Relaxed crystal structures

Zn2GeS4 (I-4), relaxed in r2SCAN+rVV10:
{"group": "I-4", "cell": {"a": 5.186, "c": 10.557}, "sites": [["Ge", "2a", 0, 0, 0], ["Zn", "2b", 0, 0, 0.5], ["Zn", "2c", 0, 0.5, 0.25], ["S", "8g", 0.2547, 0.2262, 0.1288]]}

ZnCo2S4 (Fd-3m), relaxed in r2SCAN+rVV10:
{"group": "Fd-3m", "origin": 2, "cell": {"a": 9.549}, "sites": [["Zn", "8a", 0.125, 0.125, 0.125], ["Co", "16d", 0.5, 0.5, 0.5], ["S", "32e", 0.2645, 0.2645, 0.2645]]}
